Relaxed structures: amorphous SiO2/HfO2 with an oxide layer of 75% Yb and 25% La

Each slab has the added oxide between SiO2 below and HfO2 above. Learned potentials melted, quenched and relaxed it. DFT then relaxed only its middle, for up to 12 steps.

A slab (Hf24La2O108Si24Yb6), relaxed in r2SCAN:
164
Lattice="10.5 0 0 0 10.5 0 0 0 29" pbc="T T F"
O 7.487 4.775 5.053
O 4.785 4.361 5.162
O 6.222 2.207 5.325
O 2.153 3.563 5.522
O 9.976 4.324 5.486
O 9.567 6.902 5.518
Si 6.265 3.812 5.611
O 1.538 8.068 5.738
O 0.274 1.742 5.812
Si 8.825 5.439 5.816
O 9.984 9.557 5.907
O 6.051 10.086 5.885
O 8.296 1.01 5.979
Si 3.409 4.463 6.045
Si 0.625 3.317 6.056
O 2.889 5.972 6.067
O 4.306 8.141 6.142
Si 6.728 1.001 6.309
Si 10.488 8.053 6.256
Si 9.77 0.587 6.399
Si 2.859 7.511 6.506
Si 5.507 8.925 6.888
O 6.395 3.799 7.232
O 8.242 5.737 7.302
O 6.797 7.999 7.326
O 0.604 3.731 7.61
O 3.838 4.085 7.579
O 6.477 1.127 7.937
O 0.049 7.833 7.908
O 9.853 0.628 8.006
Si 7.15 6.618 8.119
O 2.609 7.785 8.09
Si 5.287 4.387 8.241
O 4.895 9.647 8.207
O 5.663 5.964 8.307
O 2.712 2.353 8.79
Si 1.275 8.155 8.938
Si 1.304 3.153 8.979
Si 5.711 0.256 9.062
Si 0.051 0.421 9.431
O 1.194 9.74 9.358
O 5.031 3.606 9.644
O 7.678 6.884 9.639
O 0.522 1.953 9.808
Si 3.856 2.462 9.933
O 1.527 4.484 9.866
O 4.669 1.063 9.977
O 6.839 10.143 10.017
O 1.258 7.158 10.216
O 9.468 10.364 10.471
Si 1.864 5.769 10.832
O 3.474 5.929 11.074
Si 8.023 10.032 11.089
Si 7.513 7.018 11.279
O 3.197 2.766 11.378
O 5.9 6.914 11.636
O 7.952 8.557 11.706
O 9.426 2.704 11.824
O 6.694 2.89 11.942
O 8.496 6.093 12.123
O 1.127 5.353 12.194
O 7.849 0.573 12.34
Si 4.5 6.401 12.277
Si 8.054 2.281 12.484
Yb 0.838 3.07 12.484
Yb 4.824 3.146 12.686
O 3.679 7.549 13.11
O 4.815 5.167 13.291
O 1.538 1.412 13.536
Yb 10.053 5.979 13.54
O 8.115 2.31 14.118
O 0.01 4.013 14.198
O 1.187 7.603 14.367
Si 2.781 8.005 14.381
O 2.787 9.643 14.423
Si 1.777 0.412 14.742
O 4.59 2.614 14.667
La 8.084 0.03 14.773
O 8.941 8 14.807
O 8.462 5.438 15.14
O 0.341 10.247 15.255
O 5.898 10.283 15.529
Yb 9.103 3.379 15.725
La 5.278 4.656 15.784
Si 8.127 6.879 15.76
O 3.525 7.483 15.769
O 2.638 1.182 15.948
O 6.54 7.04 15.85
O 2.957 4.743 16.045
Hf 0.123 8.357 16.067
Hf 4.771 1.354 16.241
O 8.62 1.315 16.536
O 0.302 2.4 16.549
O 6.284 2.527 16.676
Yb 5.318 8.515 16.733
Hf 2.157 3.077 16.811
O 0.93 6.707 16.765
O 9.003 7.256 17.104
Hf 2.842 6.355 17.56
O 0.732 9.441 17.728
O 3.909 2.751 17.794
O 5.061 0.013 17.941
Hf 10.18 0.883 17.877
O 8.79 4.604 17.868
O 4.639 5.382 17.992
O 8.544 9.91 17.985
O 1.365 4.576 18.059
Yb 7.096 1.073 18.215
O 3.847 8.029 18.269
Hf 10.232 6.039 18.354
O 1.358 1.875 18.746
O 6.428 8.158 18.72
O 8.993 2.019 19.076
O 1.627 6.913 19.144
O 6.412 2.651 19.407
Hf 4.881 3.969 19.401
Hf 8.128 3.767 19.6
O 9.716 7.494 19.616
Hf 1.166 8.818 19.645
Hf 8.166 8.795 19.552
Hf 4.808 9.277 19.554
Hf 1.272 3.517 19.75
O 3.024 4.416 20.131
O 10.075 4.68 20.092
O 6.536 5.003 20.112
O 2.914 9.851 20.11
O 10.085 10.062 20.099
O 6.621 10.22 20.138
O 1.266 3.616 21.75
O 4.769 3.613 21.748
O 8.264 3.615 21.747
O 4.764 8.864 21.748
O 1.271 8.866 21.754
O 8.266 8.864 21.75
O 1.266 0.893 21.946
O 4.764 0.892 21.947
O 8.266 0.891 21.944
O 1.267 6.144 21.944
O 4.767 6.141 21.942
O 8.267 6.143 21.945
Hf 3.016 5.029 22.231
Hf 6.516 5.029 22.231
Hf 10.016 5.031 22.232
Hf 3.015 10.279 22.236
Hf 6.514 10.279 22.232
Hf 10.016 10.28 22.235
Hf 1.266 2.366 23.334
Hf 4.766 2.367 23.335
Hf 8.265 2.367 23.332
Hf 1.268 7.615 23.337
Hf 4.767 7.616 23.332
Hf 8.267 7.616 23.335
O 3.017 3.661 23.706
O 6.516 3.663 23.709
O 10.013 3.663 23.706
O 3.019 8.911 23.712
O 6.513 8.912 23.707
O 10.015 8.912 23.71
O 3.014 1.22 23.761
O 6.516 1.221 23.757
O 10.015 1.222 23.759
O 3.018 6.468 23.757
O 6.517 6.47 23.756
O 10.017 6.47 23.759

A slab (Hf24La2O108Si24Yb6), relaxed in r2SCAN:
164
Lattice="10.5 0 0 0 10.5 0 0 0 29" pbc="T T F"
O 8.751 1.072 5.155
O 0.899 1.515 5.272
O 9.747 3.645 5.363
O 7.981 8.925 5.433
O 6.188 0.344 5.633
O 9.071 6.394 5.639
O 3.649 1.097 5.687
Si 9.928 2.061 5.743
Si 7.746 10.481 5.872
O 7.373 4.471 6.012
Si 8.949 4.845 6.144
Si 2.13 1.106 6.271
Si 8.864 7.868 6.314
O 10.311 8.581 6.393
Si 5.07 1.144 6.485
O 5.533 2.681 6.652
O 1.906 10.106 6.847
Si 6.373 3.944 7.162
O 9.815 1.931 7.372
O 2.064 2.247 7.404
O 8.029 0.079 7.478
O 5.334 5.141 7.503
Si 0.784 9.171 7.53
O 9.45 4.824 7.701
O 8.181 7.773 7.799
O 4.922 0.519 7.985
O 1.421 7.861 8.216
Si 9.256 0.728 8.311
O 7.304 3.575 8.456
O 10.433 10.126 8.542
O 3.167 4.187 8.652
Si 4.35 5.271 8.772
Si 2.384 2.801 8.867
O 3.718 6.763 8.851
Si 8.454 4.624 8.982
Si 7.677 7.514 9.276
O 7.619 5.919 9.444
Si 2.192 7.034 9.383
Si 4.697 0.894 9.54
O 6.249 8.201 9.516
O 3.346 1.756 9.649
O 8.646 1.166 9.721
O 1.238 5.759 9.804
O 1.158 3.12 9.871
O 6.027 1.649 10.131
O 9.418 4.296 10.226
O 5.081 5.15 10.225
O 8.774 8.125 10.279
O 4.513 10.02 10.366
Si 0.522 4.471 10.527
Si 7.415 1.048 10.771
O 2.496 7.826 10.771
Si 5.722 9.035 10.815
O 6.995 10.027 11.229
O 4.134 3.455 11.832
Si 4.968 4.878 11.812
O 0.23 7.578 11.837
Si 9.299 8.382 11.766
O 5.35 8.067 11.997
O 7.933 1.761 12.112
O 0.586 4.551 12.157
Si 1.779 8.012 12.184
O 9.622 9.863 12.219
O 6.407 4.856 12.572
O 2.203 9.453 12.737
O 4.073 5.816 12.83
O 8.491 7.525 12.924
O 2.928 1.407 13.066
Si 3.944 2.68 13.224
Yb 7.411 3.183 13.487
Yb 10.15 6.04 13.493
O 1.832 7.045 13.489
O 5.401 2.266 13.722
Yb 8.294 10.291 13.793
Si 2.564 0.026 13.868
La 6.159 7.315 13.882
La 0.736 2.781 14.119
O 3.038 3.631 14.222
O 6.422 9.583 14.194
O 9.19 4.15 14.327
Hf 2.908 5.645 14.458
O 1.209 0.394 14.707
O 7.827 1.571 14.865
O 3.778 10.127 14.877
O 0.941 5.223 15.044
Yb 5.898 0.881 15.297
O 4.309 6.333 15.618
O 8.899 9.163 15.585
O 8.727 6.343 15.883
Yb 0.371 9.555 16.204
O 4.807 2.345 16.32
O 0.472 2.93 16.369
Hf 9.744 4.628 16.358
O 5.953 8.002 16.483
O 2.111 8.278 16.494
Hf 4.155 9.302 16.715
Hf 8.081 7.928 17.033
O 5.763 10.454 17.32
O 5.685 4.5 17.525
Hf 5.021 6.469 17.576
O 3.003 0.148 17.675
Si 5.13 2.953 17.722
O 0.294 5.673 17.728
O 0.062 0.373 17.788
O 10.105 8.191 17.827
O 3.056 5.772 17.908
Yb 1.631 1.868 17.994
O 8.785 4.073 18.145
Hf 1.55 7.231 18.125
O 6.987 6.504 18.215
O 3.964 8.206 18.436
O 3.722 2.961 18.581
O 7.997 9.285 18.607
O 6.375 2.44 18.703
Hf 6.722 0.369 19.109
Hf 7.003 4.779 19.243
O 1.295 3.462 19.343
Hf 9.973 9.804 19.317
Hf 3.063 4.599 19.514
Hf 10.271 4.746 19.454
O 1.405 8.69 19.495
Hf 3.082 9.863 19.552
O 5 5.526 19.789
O 1.606 0.711 19.927
O 8.584 0.765 19.948
O 4.922 0.332 19.951
O 8.58 5.743 20.037
O 1.469 5.962 19.959
O 3.252 4.66 21.571
O 6.754 4.662 21.569
O 10.26 4.668 21.574
O 3.254 9.912 21.566
O 6.758 9.911 21.567
O 10.253 9.917 21.569
O 3.255 1.938 21.763
O 6.757 1.938 21.763
O 10.256 1.945 21.76
O 3.255 7.187 21.765
O 6.757 7.188 21.764
O 10.257 7.194 21.762
Hf 1.503 0.827 22.049
Hf 5.005 0.825 22.05
Hf 8.507 0.826 22.052
Hf 1.505 6.075 22.057
Hf 5.005 6.074 22.054
Hf 8.508 6.077 22.053
Hf 3.255 3.41 23.154
Hf 6.756 3.409 23.152
Hf 10.256 3.411 23.155
Hf 3.256 8.661 23.151
Hf 6.758 8.661 23.152
Hf 10.257 8.663 23.153
O 1.506 4.704 23.534
O 5.004 4.703 23.527
O 8.503 4.703 23.524
O 1.504 9.956 23.521
O 5.005 9.953 23.523
O 8.504 9.954 23.527
O 1.504 2.261 23.578
O 5.006 2.261 23.577
O 8.508 2.262 23.58
O 1.506 7.515 23.581
O 5.006 7.513 23.577
O 8.507 7.512 23.58

A slab (Hf24La2O108Si24Yb6), relaxed in r2SCAN:
164
Lattice="10.5 0 0 0 10.5 0 0 0 30" pbc="T T F"
O 8.5 3.417 5.286
O 6.526 1.433 5.804
Si 7.221 2.867 6.206
O 3.839 0.305 6.374
O 5.876 3.805 6.418
Si 9.366 3.855 6.675
Si 5.399 0.698 6.771
O 9.153 5.465 6.828
O 0.466 3.497 6.895
O 6.089 9.77 7.038
O 1.533 9.385 7.225
Si 2.679 0.043 7.522
O 3.312 3.668 7.519
O 8.234 2.994 7.558
O 7.688 7.738 7.616
Si 4.943 3.433 7.729
O 1.906 1.447 7.754
Si 1.785 3.06 7.821
Si 8.811 6.591 7.949
O 5.182 1.82 7.961
O 10.291 7.312 8.141
Si 6.584 8.789 8.206
Si 1.046 8.331 8.404
O 2.461 7.602 8.847
O 5.242 8.067 8.828
O 5.672 4.279 8.909
O 3.459 9.999 8.868
O 8.081 5.749 9.146
O 1.367 3.552 9.317
O 7.314 9.8 9.255
Si 3.756 8.474 9.4
O 0.505 9.265 9.618
Si 6.951 4.801 9.875
Yb 6.15 1.797 10.348
O 7.46 3.363 10.361
Si 8.123 9.985 10.697
O 9.454 0.412 10.776
Si 1.785 3.274 10.843
O 0.341 6.792 10.941
Si 10.352 8.338 10.892
O 8.721 8.473 10.858
O 6.194 5.743 10.95
O 3.793 8.679 11.041
O 1.092 1.852 11.077
O 3.381 3.05 11.091
O 7.037 0.323 11.532
O 3.986 0.72 11.798
Si 10.212 1.45 11.799
O 1.309 4.472 11.764
O 5.64 2.589 12.191
O 9.26 2.59 12.259
Si 0.578 5.831 12.288
O 0.282 8.843 12.335
Si 3.845 9.701 12.341
Si 4.064 2.294 12.396
Si 5.878 5.703 12.553
O 9.627 5.39 12.813
O 4.459 5.152 12.991
O 0.359 0.751 13.138
O 7.116 4.816 13.159
O 6.109 7.181 13.186
O 2.538 9.61 13.339
Yb 7.533 2.488 13.359
O 5.024 9.446 13.411
Si 0.939 9.791 13.405
O 1.508 6.405 13.453
O 3.481 2.515 13.857
Si 8.517 5.272 13.979
Si 5.489 8.149 14.308
O 8.425 0.569 14.425
La 2.973 5.199 14.698
O 8.434 6.669 14.727
O 8.507 3.858 14.819
O 0.387 9.543 14.933
O 6.177 1.889 14.976
O 4.201 7.512 15.085
Si 9.68 0.14 15.375
O 6.543 8.718 15.42
Hf 6.882 0.29 15.9
O 10.386 1.493 15.908
Yb 4.159 2.213 15.907
O 2.097 3.159 16.172
O 5.108 4.028 16.389
La 2.702 8.568 16.476
O 8.839 9.823 16.536
Yb 7.196 3.647 16.558
Yb 8.174 7.542 16.572
Si 1.196 1.959 16.739
O 1.87 6.447 16.694
O 5.008 0.318 16.772
O 2.161 0.627 16.913
O 8.332 5.439 17.031
O 7.583 1.589 17.246
O 0.715 2.15 18.305
O 9.68 7.45 18.292
Hf 1.9 5.704 18.507
O 3.758 6.926 18.5
O 6.887 9.478 18.495
O 6.856 6.853 18.576
O 3.364 9.487 18.638
Yb 8.647 0.317 18.689
O 3.472 4.428 18.706
Hf 5.185 0.131 18.798
O 6.942 4.251 18.75
O 0.087 4.745 18.755
O 0.147 9.93 18.805
Hf 8.75 5.688 18.933
Hf 5.254 5.595 19.037
Hf 1.867 0.46 19.131
O 3.726 1.567 19.071
O 6.345 1.39 19.743
O 8.963 2.015 19.924
O 1.587 7.178 19.855
Hf 0.1 3.182 20.12
Hf 10.332 8.339 20.058
Hf 3.467 8.14 20.193
Hf 6.98 8.193 20.174
Hf 7.209 3.01 20.276
Hf 3.356 3.139 20.253
O 5.233 6.927 20.542
O 8.668 7.072 20.512
O 1.674 1.879 20.565
O 5.221 4.14 20.628
O 5.162 9.498 20.568
O 8.648 9.597 20.576
O 1.792 4.423 20.656
O 8.818 4.388 20.666
O 1.854 9.575 20.693
O 0 3.19 22.299
O 3.497 3.182 22.301
O 6.994 3.186 22.304
O 3.499 8.434 22.292
O 6.999 8.437 22.296
O 10.498 8.439 22.3
O 0 0.466 22.486
O 3.5 0.461 22.494
O 7.001 0.465 22.489
O 3.498 5.708 22.488
O 7 5.712 22.491
O 10.497 5.716 22.497
Hf 1.746 4.597 22.783
Hf 5.248 4.593 22.782
Hf 8.749 4.6 22.785
Hf 1.749 9.848 22.778
Hf 5.25 9.847 22.779
Hf 8.75 9.848 22.779
Hf 0.001 1.933 23.881
Hf 3.499 1.931 23.885
Hf 7 1.931 23.884
Hf -0.001 7.186 23.885
Hf 3.5 7.181 23.876
Hf 7 7.184 23.88
O 1.748 0.782 24.307
O 5.252 0.784 24.306
O 8.75 0.783 24.307
O 1.745 3.225 24.257
O 5.245 3.226 24.261
O 8.751 3.224 24.255
O 1.751 6.035 24.308
O 5.249 6.035 24.302
O 8.747 6.036 24.313
O 1.751 8.476 24.251
O 5.248 8.476 24.25
O 8.748 8.478 24.253

A slab (Hf24La2O108Si24Yb6), relaxed in r2SCAN:
164
Lattice="10.5 0 0 0 10.5 0 0 0 29" pbc="T T F"
O 1.021 2.878 5.234
O 8.848 3.365 5.214
O 9.662 0.844 5.364
O 3.728 3.622 5.399
O 1.872 5.429 5.421
O 8.555 5.945 5.443
O 8.934 8.699 5.361
O 5.6 1.878 5.702
O 6.349 4.383 5.696
Si 10.038 2.383 5.754
Si 2.183 3.877 5.829
Si 7.954 4.515 5.96
O 3.03 7.819 6.048
Si 5.149 3.364 6.147
Si 8.817 10.15 6.096
Si 9.135 7.288 6.163
O 4.617 9.996 6.216
O 7.244 10.468 6.213
O 0.26 7.228 6.34
Si 1.817 6.752 6.376
Si 5.798 0.552 6.592
Si 4.233 8.568 6.883
O 5.679 7.827 7.078
O 10.024 2.492 7.381
O 2.139 3.711 7.45
O 8.223 7.359 7.521
O 8.171 4.303 7.575
O 9.385 9.998 7.597
O 4.959 3.397 7.775
O 2.187 6.271 7.887
O 5.723 0.973 8.174
Si 6.803 7.678 8.247
Si 9.48 3.697 8.323
O 0.044 4.913 8.426
O 3.749 8.803 8.397
O 1.15 9.013 8.395
Si 1.66 4.864 8.482
Si 5.289 2.333 8.949
Si 10.202 9.527 8.878
O 6.466 6.326 9.136
O 6.942 8.885 9.321
Si 2.484 9.121 9.358
O 9.381 2.911 9.735
O 2.739 0.136 9.828
O 9.435 8.434 9.827
O 10.268 0.317 9.88
O 4.011 2.337 9.905
O 6.518 2.728 9.947
O 2.233 4.815 9.974
O 1.391 2.296 10.251
Si 10.358 1.817 10.458
Si 2.797 1.531 10.597
Si 6.924 5.957 10.63
Si 7.993 8.681 10.582
O 2.175 8.277 10.668
O 8.035 4.749 10.874
Si 6.87 3.593 11.245
O 5.738 4.919 11.292
O 7.488 7.284 11.326
Si 2.051 5.235 11.502
O 8.095 9.793 11.694
O 9.957 1.874 12.02
O 0.705 6.01 11.969
O 3.311 6.173 12.02
O 3.033 1.439 12.179
O 2.113 3.98 12.499
O 7.167 2.886 12.633
Yb 1.995 7.815 12.629
La 9.801 4.293 13.025
Hf 4.652 5.248 13.25
La 9.53 10.427 13.272
O 3.364 9.147 13.416
O 6.483 5.739 13.65
Hf 2.609 2.577 13.804
O 4.508 3.395 13.825
O 1.731 0.716 14.321
O 0.581 3.012 14.332
O 0.655 8.381 14.324
Yb 6.253 1.981 14.462
Si 3.092 10.28 14.465
O 7.774 0.215 14.615
O 4.38 0.763 14.758
O 8.812 5.429 14.792
O 3.967 6.235 14.806
Si 7.233 5.337 15.023
O 6.798 3.835 15.542
O 2.484 2.77 15.916
O 10.302 10.403 15.95
Hf 0.577 1.871 15.973
O 9.118 2.179 16
O 2.801 9.662 15.995
O 6.583 6.361 16.181
Hf 0.985 8.782 16.163
Hf 8.306 0.213 16.613
O 6.5 1.281 16.564
Hf 4.492 6.617 16.631
Yb 4.754 0.023 16.887
O 2.468 7.156 17.023
Yb 7.705 3.128 17.434
O 0.043 7.369 17.438
O 4.83 8.413 17.478
O 8.513 8.958 17.646
O 4.218 4.996 17.735
Yb 7.98 6.899 17.763
Yb 2.752 3.3 17.927
O 8.776 4.917 17.939
O 3.966 1.55 18.024
O 0.808 2.288 18.005
Si 1.42 6.67 18.142
O 8.593 1.341 18.271
O 1.249 5.053 18.356
O 0.645 10.071 18.562
O 6.007 10.342 18.88
O 6.301 6.636 19.017
O 6.251 3.274 19.11
Hf 10.169 1.276 19.399
Hf 10.136 8.614 19.392
Hf 10.012 4.972 19.468
Hf 5.005 8.59 19.534
Hf 5.177 1.553 19.558
Hf 5.144 5.064 19.559
O 1.253 7.31 19.599
O 9.057 6.748 19.866
O 9.374 3.198 20.001
O 3.798 3.328 19.994
O 3.98 6.766 20.006
O 3.848 10.123 20.06
O 9.115 10.174 20.115
O 5.052 1.489 21.635
O 10.299 1.486 21.616
O 5.05 4.987 21.635
O 10.3 4.981 21.62
O 5.053 8.483 21.634
O 10.3 8.487 21.618
O 2.524 1.485 21.823
O 7.771 1.482 21.819
O 2.526 4.981 21.825
O 7.771 4.984 21.813
O 2.527 8.486 21.824
O 7.772 8.482 21.81
Hf 3.642 3.233 22.121
Hf 8.889 3.233 22.098
Hf 3.643 6.734 22.118
Hf 8.89 6.733 22.097
Hf 3.64 10.236 22.117
Hf 8.888 10.232 22.096
Hf 1.047 1.483 23.206
Hf 6.307 1.481 23.217
Hf 1.052 4.98 23.207
Hf 6.307 4.982 23.214
Hf 1.051 8.484 23.205
Hf 6.309 8.48 23.212
O 2.199 3.23 23.642
O 5.013 3.237 23.594
O 7.455 3.234 23.63
O 10.257 3.232 23.573
O 2.198 6.733 23.634
O 5.011 6.734 23.594
O 7.456 6.733 23.628
O 10.258 6.734 23.572
O 2.197 10.233 23.638
O 5.011 10.236 23.589
O 7.455 10.227 23.631
O 10.255 10.238 23.571

A slab (Hf24La2O108Si24Yb6), relaxed in r2SCAN:
164
Lattice="10.5 0 0 0 10.5 0 0 0 29" pbc="T T F"
O 0.058 4.29 5.036
O 0.013 8.662 5.028
O 9.067 2.102 5.145
O 8.322 10.027 5.107
O 1.52 6.485 5.279
O 8.272 7.332 5.302
O 6.614 1.457 5.426
O 2.605 4.09 5.401
O 2.578 8.879 5.368
O 8.034 4.657 5.498
Si 9.26 3.594 5.705
Si 9.034 8.709 5.678
Si 8.101 0.973 5.781
Si 1.323 4.971 5.776
Si 1.286 8.006 5.756
O 4.821 10.1 5.791
O 4.25 2.17 5.885
O 4.728 7.453 5.922
O 4.949 4.838 6.224
Si 3.943 8.838 6.218
Si 5.319 1.043 6.281
Si 3.852 3.66 6.313
Si 8.076 6.075 6.305
Si 5.199 6.271 6.928
O 6.773 6.34 7.189
O 9.481 3.463 7.322
O 9.126 8.83 7.302
O 8.233 0.871 7.404
O 1.112 4.947 7.404
O 9.29 6.03 7.387
O 1.049 8.034 7.369
O 3.565 8.89 7.797
O 5.707 0.946 7.871
O 3.523 3.583 7.874
Si 10.117 4.784 8.026
Si 10.39 8.672 8.305
O 4.507 6.543 8.375
Si 7.152 0.854 8.623
O 1.491 1.993 8.65
O 0.4 10.145 8.676
Si 3.823 7.859 9.01
Si 2.662 3.075 9.135
O 7.474 2.278 9.456
O 9.646 4.314 9.536
Si 0.731 0.913 9.585
O 2.442 7.291 9.62
O 7.144 10.044 9.587
O 9.991 7.885 9.663
O 2.114 4.427 9.87
O 9.795 1.605 10.005
O 4.835 8.623 10.011
Si 8.866 2.941 10.102
O 3.614 2.223 10.155
Si 2.273 5.936 10.542
Si 6.016 9.502 10.655
O 1.321 0.564 11.018
O 5.371 0.426 11.226
O 0.796 6.186 11.209
Si 10.13 7.376 11.217
Si 4.463 1.776 11.435
O 3.537 5.955 11.485
O 8.731 3.213 11.698
O 8.858 6.626 11.846
O 5.333 3.03 11.959
O 6.568 8.806 11.991
O 0.089 8.591 12.234
La 10.013 0.449 12.425
O 3.646 1.184 12.753
Yb 4.239 4.75 12.939
Yb 7.177 3.195 13.174
O 2.446 3.519 13.184
La 10.321 4.915 13.338
O 7.664 1.052 13.507
O 6.239 5.382 13.497
Yb 7.608 7.185 13.62
Yb 5.571 9.997 13.572
Si 2.569 2.015 13.703
O 1.131 1.331 13.885
O 1.608 6.253 13.891
O 9.55 6.92 14.442
Yb 0.653 8.132 14.369
O 4.147 8.814 14.512
O 7.199 9.107 14.593
O 5.61 3.074 14.724
O 8.283 4.31 14.665
O 9.849 9.946 14.702
O 4.031 5.072 15.098
O 3.306 1.887 15.185
Hf 8.075 0.242 15.284
O 5.851 0.646 15.475
O 9.313 1.89 15.538
Si 4.891 1.941 15.623
O 0.503 4.34 15.567
Hf 6.023 5.021 15.623
Hf 2.21 5.494 15.643
O 6.827 6.82 15.725
Si 3.324 8.825 15.903
O 2.135 9.913 15.92
Yb 0.624 0.772 16.026
O 2.395 7.47 16.043
Hf 9.078 3.638 16.45
O 7.03 3.863 16.932
O 4.448 9.087 17.141
O 4.746 2.269 17.203
O 5.241 5.833 17.442
Hf 6.046 7.694 17.359
O 9.608 10.359 17.623
O 2.474 5.29 17.667
O 1.071 1.991 17.771
O 8.352 2.087 17.94
O 9.914 4.413 18.088
O 7.581 8.454 18.251
Hf 3 2.559 18.39
Hf 6.505 2.637 18.49
O 10.487 7.396 18.771
Hf 0.751 5.569 18.863
Hf 9.975 1.461 19.022
Hf 4.073 5.743 19.148
O 4.901 7.663 19.138
Hf 9.371 8.92 19.109
O 3.216 0.854 19.236
O 4.565 3.708 19.199
Hf 4.56 9.73 19.333
O 6.044 0.555 19.447
O 1.985 3.855 19.545
O 7.197 3.946 19.702
O 0.301 10.329 19.826
O 2.396 6.571 19.962
O 8.491 1.431 20.619
O 0.441 2.091 20.836
O 0.23 5.331 20.91
O 3.36 9.55 20.903
O 8.403 6.37 21.058
O 8.575 9.201 21.114
O 4.987 5.584 21.174
O 5.891 8.959 21.256
Hf 1.494 3.753 21.42
Hf 6.478 4.066 21.441
Hf 6.92 0.304 21.523
Hf 1.78 0.408 21.455
O 5.783 2.144 21.596
Hf 1.386 7.015 21.677
O 0.928 8.984 21.792
O 2.807 2.304 21.947
Hf 7.058 7.488 22.203
Hf 9.478 1.989 22.366
O 2.422 5.21 22.426
O 8.111 3.484 22.487
Hf 9.266 5.297 22.583
Hf 4.266 9.124 22.659
Hf 9.651 9.268 22.824
O 6.988 5.56 22.889
O 2.969 7.538 22.884
O 8.3 0.446 23.031
O 0.298 0.54 22.976
Hf 4.393 1.895 23.029
O 0.074 3.678 23.008
Hf 4.276 5.797 22.989
O 5.584 0.205 23.149
O 10.35 6.957 23.069
O 3.071 0.187 23.188
O 5.355 7.51 23.422
O 4.723 3.845 23.503
O 8.117 8.246 23.596

A slab (Hf24La2O108Si24Yb6), relaxed in r2SCAN:
164
Lattice="10.5 0 0 0 10.5 0 0 0 29" pbc="T T F"
O 4.976 3.59 5.277
O 7.311 4.863 5.329
O 5.118 6.359 5.338
O 6.064 8.851 5.39
O 5.819 0.955 5.479
O 8.28 0.032 5.61
O 8.697 2.614 5.583
O 0.345 1.408 5.656
O 3.318 1.573 5.756
Si 5.746 4.946 5.794
Si 4.845 2.131 6.029
O 3.46 8.271 5.993
Si 6.719 10.214 6.014
Si 8.514 4.124 6.141
O 9.864 5.05 6.087
Si 5.002 7.804 6.067
Si 9.296 1.217 6.16
Si 1.825 1.175 6.334
O 1.703 10.051 6.339
O 1.164 7.209 6.545
Si 2.095 8.552 6.819
Si 0.31 5.913 7.119
O 5.679 4.941 7.426
O 5.481 2.404 7.539
O 1.847 2.175 7.622
O 7.958 3.794 7.638
O 5.318 7.782 7.667
O 6.62 9.999 7.652
O 9.252 0.925 7.789
O 1.253 4.799 7.851
Si 6.4 3.652 8.111
O 9.771 6.56 8.144
O 2.117 8.838 8.418
Si 1.799 3.466 8.6
Si 5.643 9.071 8.601
O 8.858 8.914 8.818
O 4.357 10.012 8.919
Si 9.018 0.012 9.076
O 3.22 3.703 9.336
Si 9.404 7.473 9.449
Si 2.925 9.625 9.64
O 0.759 2.849 9.748
O 6.469 3.744 9.707
O 7.712 0.565 9.893
O 10.313 0.291 9.992
O 6.335 8.764 9.982
O 2.323 0.607 10.075
O 8.178 6.919 10.333
O 0.229 7.42 10.422
Si 0.936 1.358 10.467
O 2.258 5.623 10.698
Si 3.234 4.345 10.851
Si 6.985 9.96 10.863
O 4.698 5.078 11.133
O 3.002 8.834 11.054
Si 6.101 4.225 11.221
Si 0.912 6.277 11.415
O 10.422 5.038 11.672
O 5.864 0.095 11.828
La 9.149 3.274 11.826
O 7.324 5.132 11.814
Si 7.599 6.801 11.87
O 8.075 9.422 11.9
O 0.622 1.643 12.014
O 3.001 3.223 11.977
O 6.111 2.931 12.121
O 6.186 7.433 12.302
Yb 4.079 7.244 12.491
Yb 4.576 1.581 12.731
O 1.628 7.004 12.662
O 8.79 7.043 12.93
Yb 1.663 9.437 12.941
O 8.343 1.282 13.39
O 2.759 0.685 13.596
Hf 7.144 10.194 13.568
Yb 1.735 2.586 13.799
O 9.998 3.178 14.005
O 3.17 8.501 13.991
O 4.18 5.872 14.08
Si 9.178 7.793 14.347
O 0.171 8.458 14.265
O 5.517 0.429 14.403
O 4.135 2.751 14.496
Si 9.287 1.835 14.596
O 8.032 8.906 14.701
O 10.444 0.836 15.057
O 2.115 4.469 15.134
La 1.914 6.96 15.237
Hf 4.312 4.501 15.404
O 9.116 6.618 15.446
Yb 3.986 0.986 15.789
O 8.246 2.148 15.791
O 1.996 2.002 15.943
O 6.349 4.092 15.877
Si 7.047 2.809 16.621
Yb 7.862 5.634 16.757
Hf 0.773 0.734 16.93
O 3.572 5.811 16.895
O 2.043 9.66 16.918
O 6.001 1.623 16.996
Hf 1.699 3.911 17.004
O 3.749 3.158 17.214
O 0.627 5.669 17.171
O 9.768 10.025 17.347
O 0.135 2.678 17.62
O 4.58 9.905 17.571
O 7.862 3.598 17.829
O 6.144 6.266 17.956
Hf 6.162 0.254 18.494
O 8.708 6.488 18.491
Hf 2.975 9.545 18.637
O 2.415 1.037 18.696
Hf 3.876 6.138 18.832
O 2.279 7.503 18.845
O 7.885 1.133 18.929
O 7.295 9.015 18.871
O 2.304 4.484 18.951
Hf 0.295 6.33 18.966
Hf 9.252 2.752 19.104
Hf 9.164 9.885 19.13
Hf 3.579 2.809 19.169
Hf 7.021 7.099 19.419
O 10.232 1.051 19.692
O 4.956 1.252 19.654
O 4.801 4.479 19.66
O 10.097 4.542 19.684
O 4.965 7.818 19.652
O 10.203 8.196 19.666
O 3.537 2.835 21.276
O 8.788 2.83 21.275
O 3.539 6.327 21.271
O 8.787 6.332 21.271
O 3.537 9.844 21.268
O 8.785 9.843 21.267
O 0.812 2.833 21.474
O 6.063 2.829 21.465
O 0.809 6.33 21.468
O 6.061 6.325 21.472
O 0.81 9.834 21.465
O 6.059 9.829 21.468
Hf 4.944 1.08 21.757
Hf 10.194 1.083 21.759
Hf 4.944 4.576 21.762
Hf 10.196 4.579 21.763
Hf 4.95 8.078 21.758
Hf 10.197 8.082 21.755
Hf 2.28 2.831 22.862
Hf 7.527 2.827 22.857
Hf 2.282 6.33 22.854
Hf 7.532 6.326 22.856
Hf 2.281 9.834 22.852
Hf 7.532 9.831 22.854
O 3.57 1.083 23.23
O 8.819 1.079 23.232
O 3.572 4.581 23.234
O 8.819 4.581 23.231
O 3.574 8.083 23.224
O 8.824 8.084 23.224
O 1.128 1.08 23.286
O 6.377 1.08 23.283
O 1.131 4.584 23.288
O 6.38 4.575 23.287
O 1.135 8.082 23.277
O 6.385 8.078 23.283
